Relaxed structures from a DFT study of these cases:
- an O vacancy near the interface of amorphous HfO2 on amorphous InGaZn4O7
- an O vacancy with added 2 H near the interface of amorphous HfO2 on amorphous InGaZn4O7

They can include metastable forms and reference structures, such as a clean host or a free molecule. Learned potentials proposed many of the starting structures, and made any amorphous part.

A periodic cell (Ga11H2Hf40In11O156Zn44), relaxed in r2SCAN:
264
Lattice="11 0 0 0 11 0 0 0 26.5684" pbc="T T T"
O 4.567 8.629 0.091
O 0.139 6.98 0.512
O 3.093 6.52 0.556
In 1.516 2.587 0.846
H 9.424 8.56 0.81
O 7.031 9.172 0.867
Zn 7.381 7.212 1.054
O 1.851 10.037 1.141
In 8.598 10.67 1.06
Zn 0.077 10.963 1.158
O 6.216 5.604 1.276
Zn 2.926 8.445 1.265
Zn 6.003 1.74 1.42
O 1.548 4.541 1.47
O 5.126 10.987 1.475
Zn 4.467 6.077 1.9
Zn 3.288 0.089 2.073
O 10.904 1.855 2.086
Zn 10.129 7.687 2.098
Zn 5.681 9.272 2.327
O 7.789 1.24 2.453
O 2.629 1.873 2.484
O 5.426 3.198 2.572
O 8.817 4.093 2.726
Zn 6.873 4.413 2.685
O 4.335 7.945 2.734
Ga 9.232 2.327 2.834
O 8.347 7.239 2.836
Zn 1.487 5.243 3.227
H 7.412 10.83 3.308
O 3.486 5.548 3.578
O 0.055 6.496 3.617
In 3.728 3.289 3.677
Zn 0.975 1.938 3.752
O 6.946 10.068 3.763
O 10.239 9.151 3.886
O 3.842 10.588 3.957
In 8.956 5.684 4.167
O 1.738 3.613 4.441
Ga 3.75 7.239 4.399
Zn 8.263 8.681 4.423
Zn 5.521 0.294 4.492
O 2.177 8.338 4.528
O 9.925 1.867 4.562
O 6.98 4.92 4.628
Ga 0.379 7.934 4.748
Zn 10.123 10.927 4.684
O 1.211 0.314 5.092
O 4.909 2.133 5.075
Ga 2.651 10.037 5.176
Zn 6.3 3.396 5.495
O 8.222 7.212 5.692
O 5.042 7.471 5.66
O 9.974 4.949 5.879
Zn 0.971 4.673 5.952
Zn 9.502 3.051 6.128
Zn 6.468 6.183 6.118
O 8.84 10.407 6.075
O 5.918 10.9 6.433
O 2.201 6.039 6.461
O 0.027 7.959 6.546
Ga 1.121 1.341 6.657
O 7.697 2.435 6.735
Zn 4.599 1.387 6.825
Zn 5.301 9.024 6.788
Ga 7.634 0.513 6.923
O 0.397 2.982 6.939
O 5.311 4.55 6.911
O 3.261 9.537 6.869
In 9.428 6.582 7.335
Zn 10.124 9.573 7.346
O 2.786 1.151 7.432
Zn 3.641 5.283 7.488
Zn 1.879 7.585 7.631
O 0.065 0.275 7.726
O 7.601 5.539 7.991
In 6.554 3.674 8.435
O 6.315 8.353 8.352
O 5.196 2.049 8.545
Ga 2.636 10.451 8.469
O 7.68 0.273 8.737
Zn 0.622 3.895 8.727
O 10.662 5.582 8.736
O 9.376 8.397 8.752
O 1.448 9.065 8.85
O 2.576 4.131 8.935
O 3.492 6.897 8.89
Zn 3.27 2.348 9.255
Ga 0.217 0.922 9.455
Zn 4.613 8.362 9.479
Zn 5.735 0.547 9.618
In 6.716 6.466 9.629
O 4.181 10.259 9.588
O 10.657 2.596 9.82
In 7.688 9.35 9.804
O 2.016 0.757 9.855
O 5.347 4.885 10.057
In 10.926 8.94 10.316
Zn 8.27 1.35 10.425
O 7.367 3.112 10.408
O 10.078 10.877 10.393
In 3.294 5.501 10.466
Ga 10.268 5.914 10.475
O 8.419 6.116 10.892
O 6.047 8.005 10.873
O 4.066 2.081 11.064
O 0.527 7.109 11.081
O 6.896 10.99 11.092
Zn 5.577 3.334 11.37
O 8.927 8.864 11.503
In 3.323 10.976 11.54
Zn 8.41 4.258 11.639
O 10.413 4.546 11.725
Zn 10.764 2.622 11.782
O 1.581 9.783 11.926
O 2.282 4.59 12.088
O 3.716 6.88 12.119
Zn 2.065 7.945 12.168
O 9.08 1.593 12.3
Zn 9.404 10.621 12.258
Zn 2.739 2.664 12.408
Zn 8.302 7.382 12.556
Ga 5.167 7.945 12.6
O 4.715 9.738 12.586
Zn 6.386 10.772 12.945
O 1.017 1.812 12.975
Zn 0.573 5.441 13.063
O 5.149 4 13.166
O 6.552 7.012 13.426
O 3.709 0.927 13.475
O 8.186 4.094 13.565
Zn 3.497 5.121 13.605
Zn 1.052 10.855 13.692
O 6.548 1.605 13.786
O 1.399 7.109 13.777
Ga 8.28 2.263 13.878
O 9.561 6.657 13.875
O 10.22 9.962 13.875
Zn 6.485 5.07 13.984
Zn 10.758 8.113 14.329
O 7.184 9.577 14.276
O 2.959 3.204 14.394
O 10.948 4.261 14.627
Zn 4.089 10.258 14.61
Hf 4.812 2.225 14.677
O 4.537 8.208 14.72
O 2.194 9.715 14.878
Hf 1.145 2.683 14.987
O 9.342 1.515 15.183
Hf 9.295 5.244 15.33
O 3.132 5.75 15.428
Hf 2.594 7.703 15.413
Hf 8.76 10.31 15.375
Hf 6.527 7.829 15.533
O 1.003 0.85 15.615
O 7.283 5.878 15.608
O 4.78 0.682 16.026
O 5.128 3.76 16.027
O 8.485 8.331 16.114
O 8.223 3.739 16.227
O 0.668 7.924 16.155
O 7.55 0.456 16.533
O 10.275 9.977 16.614
O 1.862 3.291 16.806
Hf 1.334 10.262 16.864
O 5.406 6.565 17.006
O 5.894 9.096 17.013
Hf 3.414 4.615 17.102
O 9.837 6.009 17.107
Hf 8.76 2.046 17.227
O 2.918 8.761 17.181
Hf 6.631 4.704 17.371
Hf 10.125 8.014 17.462
Hf 5.865 0.061 17.668
O 1.986 0.658 18.105
O 10.285 3.49 18.058
Hf 4.489 7.918 18.182
O 10.193 1.005 18.288
O 7.276 2.859 18.331
O 3.004 6.209 18.297
Hf 0.941 2.271 18.512
O 4.915 4.257 18.484
O 0.363 9.375 18.648
O 7.719 5.806 18.732
O 8.783 8.666 18.907
O 7.533 0.283 18.998
O 4.719 9.878 18.965
O 5.114 1.473 19.198
O 2.346 3.774 19.206
Hf 9.607 5.094 19.166
O 0.311 6.803 19.281
Hf 9.398 10.592 19.592
O 5.678 7.415 19.801
Hf 4.218 3.199 20.063
Hf 1.88 5.652 20.058
Hf 7.25 1.983 20.306
Hf 7.705 7.663 20.266
O 8.693 3.635 20.377
Hf 1.104 8.762 20.367
O 0.666 1.96 20.515
O 2.801 7.553 20.58
Hf 4.389 10.962 20.574
O 10.99 4.65 20.728
O 2.434 10.267 20.719
O 9.025 1.128 20.834
O 9.04 6.396 20.9
O 5.931 3.412 21.075
O 10.905 10.314 21.078
O 3.369 1.655 21.205
O 3.605 4.949 21.175
O 8.395 9.502 21.295
O 6.211 0.511 21.418
Hf 10.065 2.735 21.559
Hf 4.729 7.364 21.629
Hf 1.601 0.731 21.912
O 4.807 9.424 21.852
O 0.048 7.929 22.031
O 6.768 7.935 22.131
O 1.489 5.902 22.275
Hf 10.271 5.875 22.433
O 7.869 2.517 22.63
O 5.728 5.866 22.624
Hf 6.693 10 22.658
O 1.72 3.136 22.878
Hf 6.555 4.063 22.938
Hf 10.012 9.807 22.937
O 10.828 1.146 22.961
Hf 2.955 4.558 23.088
O 10.334 3.936 23.209
O 1.385 9.742 23.178
O 3.654 7.487 23.338
O 8.29 5.445 23.359
Hf 1.629 7.672 23.454
O 4.649 3.425 23.585
O 8.357 10.823 23.589
O 8.963 8.137 23.727
O 2.334 0.945 23.88
Hf 7.159 7.033 24.046
O 5.767 0.596 24.211
O 0.078 6.606 24.414
Hf 7.792 1.533 24.541
Hf 0.544 2.45 24.504
O 6.181 8.889 24.486
O 2.595 5.718 24.73
Hf 4.081 1.873 24.864
O 7.195 3.58 24.932
Zn 9.165 4.151 24.904
O 10.672 9.642 25.008
O 9.553 2.11 25.106
O 5.661 6.087 25.203
Hf 1.806 10.408 25.198
O 2.181 8.376 25.305
Hf 4.041 7.212 25.389
O 2.434 3.013 25.531
Hf 9.929 7.855 25.598
O 3.719 0.008 25.75
O 0.029 4.093 25.768
O 8.218 6.839 25.863
Hf 5.657 10.247 26.015
O 0.832 0.988 26.104
O 7.264 0.594 26.302
Zn 5.942 4.389 26.261
Hf 1.285 5.57 26.334
O 5.107 2.608 26.39

A periodic cell (Ga11H2Hf40In11O156Zn44), relaxed in r2SCAN:
264
Lattice="11 0 0 0 11 0 0 0 26.5684" pbc="T T T"
O 3.102 6.427 0.586
O 0.025 7.001 0.575
In 1.352 2.52 0.896
H 9.657 9.085 0.867
O 6.848 9.124 1.021
O 2.096 9.949 0.975
Zn 7.335 7.218 1.145
O 6.219 5.633 1.259
Zn 3.011 8.339 1.321
O 5.316 0.151 1.482
Zn 5.627 2.086 1.544
O 1.469 4.514 1.473
In 7.762 10.838 1.9
Zn 3.329 0.075 1.995
O 10.683 1.966 2.009
Zn 4.371 5.714 1.986
Zn 10.073 8.042 2.159
O 7.454 1.889 2.407
O 2.543 1.804 2.487
O 5.019 3.668 2.516
Zn 5.539 9.13 2.57
H 9.397 10.94 2.64
O 8.805 4.346 2.654
Zn 6.828 4.439 2.705
O 4.276 7.748 2.743
Ga 9.139 2.574 2.797
O 8.341 7.37 2.844
Zn 1.33 5.204 3.231
Zn 0.783 1.84 3.663
O 3.276 5.505 3.703
O 0.01 6.495 3.691
O 6.868 9.998 3.731
In 3.505 3.245 3.804
O 10.244 9.097 3.949
O 3.904 10.506 3.854
In 8.934 5.799 4.166
Zn 5.595 0.285 4.431
O 1.522 3.526 4.441
Ga 3.648 7.17 4.45
Zn 9.865 10.967 4.419
O 9.762 1.944 4.508
Zn 8.152 8.732 4.494
O 6.965 4.913 4.635
O 2.157 8.354 4.562
Ga 0.379 7.913 4.807
O 1.208 0.351 5.03
O 4.883 2.107 4.998
Ga 2.647 10.084 5.093
Zn 6.24 3.398 5.485
O 8.151 7.236 5.725
O 4.97 7.445 5.678
Zn 0.869 4.661 5.948
O 9.892 4.976 5.902
O 8.815 10.455 6.024
Zn 9.425 3.079 6.105
Zn 6.416 6.177 6.114
O 5.906 10.912 6.404
O 2.121 5.998 6.495
Ga 1.073 1.347 6.598
O 10.991 7.938 6.597
O 7.632 2.451 6.741
Zn 4.556 1.342 6.78
Zn 5.269 9.034 6.75
O 3.291 9.68 6.802
Ga 7.607 0.532 6.905
O 0.299 2.96 6.95
O 5.261 4.534 6.902
Zn 10.079 9.591 7.273
O 2.739 1.237 7.411
In 9.375 6.582 7.35
Zn 3.593 5.262 7.489
O 0.105 0.227 7.71
Zn 1.769 7.493 7.706
O 7.559 5.524 8.002
O 6.281 8.355 8.332
In 6.519 3.655 8.423
Ga 2.607 10.47 8.419
O 5.165 2.032 8.51
O 7.673 0.274 8.719
Zn 0.583 3.89 8.712
O 10.655 5.604 8.745
O 9.344 8.424 8.729
O 3.465 6.87 8.893
O 1.487 9.035 8.861
O 2.535 4.126 8.95
Zn 3.244 2.34 9.223
Ga 0.207 0.92 9.423
Zn 4.575 8.36 9.436
Zn 5.718 0.538 9.581
In 6.681 6.454 9.629
O 4.161 10.259 9.558
O 2.002 0.743 9.835
O 10.633 2.584 9.819
In 7.657 9.347 9.782
O 5.324 4.867 10.062
In 10.904 8.939 10.264
Zn 8.261 1.34 10.411
O 7.35 3.099 10.405
O 10.079 10.875 10.382
In 3.277 5.482 10.472
Ga 10.253 5.913 10.486
O 8.399 6.107 10.891
O 6.014 8.001 10.852
O 4.043 2.075 11.049
O 0.498 7.128 11.084
O 6.871 10.99 11.072
Zn 5.562 3.311 11.364
O 8.9 8.867 11.488
In 3.324 10.968 11.511
Zn 8.4 4.243 11.627
O 10.406 4.538 11.727
Zn 10.765 2.609 11.775
O 1.586 9.791 11.938
O 2.273 4.577 12.106
O 3.699 6.867 12.13
Zn 2.048 7.946 12.157
Zn 9.413 10.608 12.244
O 9.078 1.579 12.292
Zn 2.739 2.65 12.414
Zn 8.292 7.381 12.541
Ga 5.156 7.936 12.576
O 4.706 9.728 12.586
Zn 6.385 10.759 12.928
O 1.013 1.812 12.99
Zn 0.581 5.426 13.061
O 5.15 3.986 13.167
O 6.54 7.015 13.42
O 3.723 0.926 13.472
O 8.188 4.085 13.563
Zn 3.501 5.115 13.607
Zn 1.057 10.85 13.684
O 6.553 1.59 13.788
O 1.396 7.104 13.776
Ga 8.281 2.252 13.864
O 9.552 6.658 13.864
O 10.217 9.961 13.877
Zn 6.484 5.068 13.97
Zn 10.755 8.11 14.313
O 7.172 9.581 14.287
O 2.969 3.196 14.409
O 10.957 4.259 14.635
Zn 4.091 10.256 14.6
Hf 4.822 2.214 14.679
O 4.533 8.209 14.738
O 2.196 9.721 14.888
Hf 1.154 2.68 14.996
O 9.335 1.512 15.183
Hf 9.294 5.241 15.31
O 3.14 5.746 15.435
Hf 2.595 7.699 15.407
Hf 8.758 10.306 15.377
Hf 6.524 7.828 15.527
O 0.996 0.852 15.635
O 7.279 5.873 15.599
O 4.793 0.68 16.04
O 5.15 3.757 16.033
O 0.665 7.936 16.147
O 8.485 8.323 16.108
O 8.234 3.744 16.238
O 7.566 0.448 16.563
O 10.264 9.977 16.631
O 1.885 3.274 16.82
Hf 1.328 10.25 16.859
O 5.421 6.554 17.02
O 5.896 9.088 17.026
Hf 3.434 4.602 17.101
O 9.833 5.996 17.093
Hf 8.784 2.048 17.222
O 2.914 8.743 17.189
Hf 6.643 4.701 17.367
Hf 10.124 7.998 17.453
Hf 5.875 0.05 17.68
O 1.996 0.625 18.124
O 10.317 3.479 18.056
Hf 4.49 7.913 18.184
O 10.206 1.003 18.304
O 7.3 2.848 18.338
O 3.015 6.191 18.3
Hf 0.971 2.248 18.524
O 4.938 4.244 18.492
O 0.363 9.352 18.653
O 7.741 5.819 18.753
O 8.785 8.644 18.901
O 7.536 0.254 19.034
O 4.723 9.87 18.99
O 5.144 1.463 19.229
O 2.374 3.754 19.217
Hf 9.649 5.082 19.159
O 0.311 6.758 19.251
Hf 9.415 10.576 19.586
O 5.677 7.393 19.802
Hf 1.897 5.639 20.049
Hf 4.244 3.194 20.075
Hf 7.719 7.584 20.217
Hf 7.277 1.978 20.313
O 8.72 3.62 20.378
Hf 1.135 8.765 20.366
O 0.721 1.95 20.539
O 2.82 7.544 20.576
Hf 4.43 10.953 20.611
O 0.024 4.627 20.722
O 9.05 1.116 20.841
O 2.482 10.234 20.815
O 9.067 6.359 20.911
O 5.96 3.409 21.096
O 10.95 10.328 21.07
O 3.408 1.642 21.233
O 3.627 4.959 21.161
O 8.455 9.475 21.286
O 6.238 0.519 21.476
Hf 10.107 2.723 21.547
Hf 4.748 7.365 21.634
O 4.875 9.406 21.881
Hf 1.651 0.723 21.97
O 0.076 7.92 21.987
O 6.826 7.889 22.107
O 1.496 5.892 22.287
Hf 10.297 5.876 22.443
O 5.733 5.86 22.602
Hf 6.821 9.941 22.594
O 7.893 2.531 22.652
O 1.818 3.135 22.921
Hf 6.569 4.093 22.949
Hf 10.065 9.826 22.915
O 10.874 1.169 22.968
Hf 3.009 4.603 23.084
O 10.37 3.92 23.205
O 1.299 9.713 23.285
O 8.331 5.482 23.412
O 3.659 7.43 23.362
Hf 1.629 7.675 23.461
O 8.412 10.893 23.509
O 4.685 3.447 23.618
O 9.026 8.191 23.734
O 2.373 0.899 23.945
Hf 7.217 7.095 24.074
O 5.866 0.711 24.435
O 0.05 6.673 24.43
Hf 7.755 1.548 24.5
Hf 0.624 2.469 24.494
O 6.346 8.991 24.452
O 2.554 5.65 24.765
Hf 4.075 1.911 24.922
O 7.267 3.594 24.947
Zn 9.21 4.16 24.899
O 9.588 2.055 25.138
O 10.569 9.815 25.116
O 5.706 6.132 25.163
O 2.111 8.295 25.337
Hf 4.003 7.119 25.424
Hf 1.901 10.373 25.44
O 2.405 2.922 25.635
O 0.028 4.107 25.741
Hf 9.944 7.952 25.669
O 3.814 0.067 25.818
O 8.211 7.037 25.93
O 0.733 0.957 26.091
Hf 5.755 10.214 26.08
Zn 9.826 0.344 26.176
O 7.786 0.318 26.308
Zn 6.043 4.475 26.251
O 5.112 2.76 26.385
Hf 1.224 5.609 26.395
O 4.565 8.637 26.518

A periodic cell (Ga11H2Hf40In11O156Zn44, charge +1, net moment 1 μB), relaxed in r2SCAN:
264
Lattice="11 0 0 0 11 0 0 0 26.5684" pbc="T T T"
O 4.578 8.584 -0.001
Zn 10.04 0.641 0.219
O 3.124 6.374 0.545
O 10.964 7.004 0.466
In 1.438 2.63 0.84
O 6.894 9.094 0.967
O 2.133 9.911 1.047
Zn 7.354 7.191 1.08
O 6.248 5.594 1.229
Zn 3.078 8.297 1.326
O 1.385 4.587 1.448
O 5.218 0.05 1.521
Zn 5.684 1.96 1.462
H 0.382 9.186 1.734
O 10.611 1.851 1.848
In 7.916 10.743 1.831
Zn 4.418 5.743 1.96
Zn 3.31 0.071 2.07
Zn 10.229 7.502 2.148
O 5.034 3.57 2.412
H 10.939 9.251 2.357
O 2.495 1.827 2.466
O 7.466 1.76 2.464
Zn 5.582 9.164 2.513
O 8.799 4.286 2.686
Zn 6.808 4.381 2.68
Ga 9.125 2.512 2.78
O 8.44 7.329 2.759
O 4.325 7.759 2.764
Zn 1.393 5.214 3.245
Zn 0.8 1.853 3.615
O 3.335 5.499 3.668
O 0.044 6.519 3.708
O 6.953 10.005 3.684
In 3.554 3.24 3.777
O 3.903 10.563 3.924
In 8.865 5.776 4.191
O 10.159 9.199 4.173
Zn 5.66 0.291 4.387
O 1.547 3.541 4.406
O 9.851 1.926 4.462
Ga 3.65 7.178 4.454
O 2.142 8.373 4.54
Zn 8.202 8.789 4.549
O 6.901 4.938 4.592
Zn 10.032 0.01 4.741
Ga 0.36 7.965 4.849
O 1.209 0.37 5.044
O 4.913 2.121 4.978
Ga 2.654 10.083 5.133
Zn 6.253 3.414 5.497
O 8.137 7.231 5.703
O 4.95 7.458 5.697
Zn 0.881 4.678 5.937
O 9.891 4.976 5.878
Zn 9.445 3.076 6.103
Zn 6.388 6.191 6.126
O 8.792 10.479 6.153
O 2.138 6.027 6.44
O 5.898 10.919 6.378
Ga 1.109 1.377 6.618
O 10.994 7.924 6.641
O 7.65 2.473 6.722
Zn 4.567 1.356 6.755
Zn 5.259 9.052 6.76
O 3.254 9.642 6.839
O 0.314 2.984 6.929
O 5.254 4.546 6.89
Ga 7.564 0.564 6.956
O 2.764 1.234 7.411
In 9.361 6.588 7.354
Zn 10.086 9.585 7.356
Zn 3.584 5.28 7.472
O 0.115 0.251 7.702
Zn 1.785 7.52 7.702
O 7.539 5.548 7.983
O 6.269 8.375 8.335
In 6.5 3.684 8.431
Ga 2.587 10.474 8.442
O 5.169 2.046 8.489
Zn 0.578 3.901 8.716
O 10.634 5.6 8.735
O 7.624 0.31 8.759
O 9.318 8.411 8.761
O 2.531 4.142 8.919
O 3.443 6.892 8.876
O 1.447 9.055 8.876
Zn 3.246 2.359 9.209
Ga 0.189 0.931 9.427
Zn 4.56 8.376 9.438
Zn 5.677 0.577 9.626
In 6.67 6.484 9.62
O 4.14 10.272 9.571
O 1.986 0.766 9.834
O 10.626 2.6 9.809
In 7.634 9.373 9.802
O 5.307 4.896 10.043
In 10.887 8.95 10.305
Zn 8.225 1.367 10.425
O 7.328 3.13 10.402
O 10.052 10.886 10.37
In 3.256 5.499 10.454
Ga 10.233 5.927 10.474
O 8.38 6.132 10.879
O 5.997 8.024 10.853
O 4.041 2.088 11.028
O 6.844 0.008 11.097
O 0.488 7.123 11.084
Zn 5.544 3.342 11.359
O 8.883 8.891 11.504
In 3.289 10.981 11.513
Zn 8.379 4.271 11.621
O 10.382 4.553 11.716
Zn 10.751 2.631 11.768
O 1.549 9.799 11.933
O 2.252 4.586 12.079
O 3.682 6.878 12.116
Zn 2.038 7.959 12.151
Zn 9.385 10.64 12.243
O 9.06 1.608 12.28
Zn 2.729 2.665 12.4
Zn 8.257 7.399 12.537
Ga 5.131 7.955 12.572
O 4.666 9.742 12.587
Zn 6.345 10.776 12.941
O 0.995 1.821 12.983
Zn 0.561 5.453 13.039
O 5.121 4.009 13.152
O 6.51 7.033 13.418
O 3.692 0.953 13.452
O 8.158 4.11 13.551
Zn 3.475 5.143 13.58
Zn 1.029 10.869 13.681
O 6.524 1.617 13.772
Ga 8.251 2.276 13.848
O 9.532 6.678 13.841
O 1.375 7.127 13.769
O 10.192 9.989 13.878
Zn 6.451 5.088 13.967
Zn 10.729 8.133 14.283
O 7.127 9.598 14.291
O 2.946 3.223 14.396
O 10.938 4.278 14.613
Zn 4.064 10.281 14.596
Hf 4.797 2.237 14.663
O 4.501 8.233 14.737
O 2.17 9.758 14.89
Hf 1.129 2.7 14.974
O 9.308 1.53 15.157
Hf 9.269 5.258 15.276
O 3.119 5.776 15.408
Hf 2.571 7.728 15.4
Hf 8.72 10.328 15.364
Hf 6.488 7.847 15.529
O 7.254 5.898 15.59
O 0.958 0.891 15.669
O 4.756 0.694 16.021
O 5.135 3.779 16.009
O 0.629 7.992 16.12
O 8.454 8.341 16.089
O 8.207 3.765 16.209
O 7.519 0.483 16.528
O 10.203 10.014 16.654
O 1.874 3.296 16.801
Hf 1.285 10.264 16.855
O 5.391 6.571 17.017
O 5.861 9.097 17.041
Hf 3.424 4.622 17.052
O 9.809 6.01 17.058
Hf 8.752 2.074 17.183
O 2.878 8.746 17.194
Hf 6.634 4.732 17.351
Hf 10.088 8.003 17.42
Hf 5.836 0.058 17.656
O 10.293 3.51 18.026
O 1.953 0.609 18.168
Hf 4.448 7.91 18.204
O 10.177 1.042 18.275
O 7.27 2.859 18.306
O 2.997 6.188 18.274
Hf 0.946 2.276 18.477
O 4.925 4.276 18.461
O 0.341 9.334 18.625
O 7.734 5.833 18.737
O 8.769 8.649 18.885
O 7.519 0.248 18.986
O 4.643 9.89 18.982
Hf 9.638 5.107 19.13
O 5.139 1.472 19.204
O 2.356 3.761 19.207
O 0.301 6.715 19.204
Hf 9.402 10.586 19.496
O 5.678 7.421 19.811
Hf 4.255 3.225 20.028
Hf 1.891 5.636 20.02
Hf 7.708 7.625 20.232
Hf 7.246 1.967 20.261
O 8.678 3.623 20.342
Hf 1.178 8.775 20.32
O 0.634 2.024 20.488
O 2.862 7.545 20.497
Hf 4.405 10.96 20.607
O 10.98 4.641 20.732
O 9.013 1.082 20.825
O 9.062 6.393 20.905
O 2.47 10.212 21.039
O 10.983 10.373 20.983
O 5.962 3.41 21.073
O 3.387 1.679 21.157
O 3.616 4.93 21.175
O 8.426 9.509 21.25
O 6.206 0.533 21.434
Hf 10.002 2.729 21.544
Hf 4.754 7.37 21.645
Hf 1.625 0.884 21.88
O 0.185 7.931 21.892
O 4.873 9.417 21.858
O 6.825 7.932 22.137
O 1.515 5.864 22.272
Hf 10.316 5.845 22.391
O 5.746 5.866 22.601
O 7.928 2.549 22.669
Hf 6.715 10.007 22.665
Hf 9.935 9.96 22.702
O 1.789 3.014 22.845
O 10.81 1.148 22.931
Hf 6.577 4.073 22.929
Hf 2.974 4.505 23.069
O 10.367 3.894 23.213
O 8.367 5.511 23.405
O 3.645 7.558 23.358
Hf 1.6 7.635 23.478
O 8.372 10.914 23.548
O 4.69 3.407 23.567
O 9.046 8.318 23.692
O 0.65 9.501 23.837
O 2.281 0.726 23.878
Hf 7.238 7.107 24.069
O 5.821 0.597 24.241
O 0.057 6.606 24.376
Hf 0.591 2.405 24.475
O 6.278 8.947 24.477
Hf 7.738 1.519 24.617
O 2.573 5.679 24.685
Hf 4.042 1.81 24.818
Zn 9.222 4.159 24.883
O 7.295 3.594 24.95
O 5.75 6.114 25.163
O 9.59 1.954 25.265
Hf 4.045 7.128 25.386
O 2.113 8.218 25.392
O 2.453 2.972 25.465
Hf 10.01 8.058 25.487
Hf 1.788 10.299 25.588
O 0.068 4.079 25.719
O 3.764 0.023 25.789
O 8.299 7.142 25.896
O 0.886 1.067 26.11
Hf 5.699 10.223 26.064
Zn 6.003 4.404 26.229
O 10.485 9.821 26.204
O 7.41 0.458 26.342
O 5.137 2.619 26.282
Hf 1.232 5.648 26.307
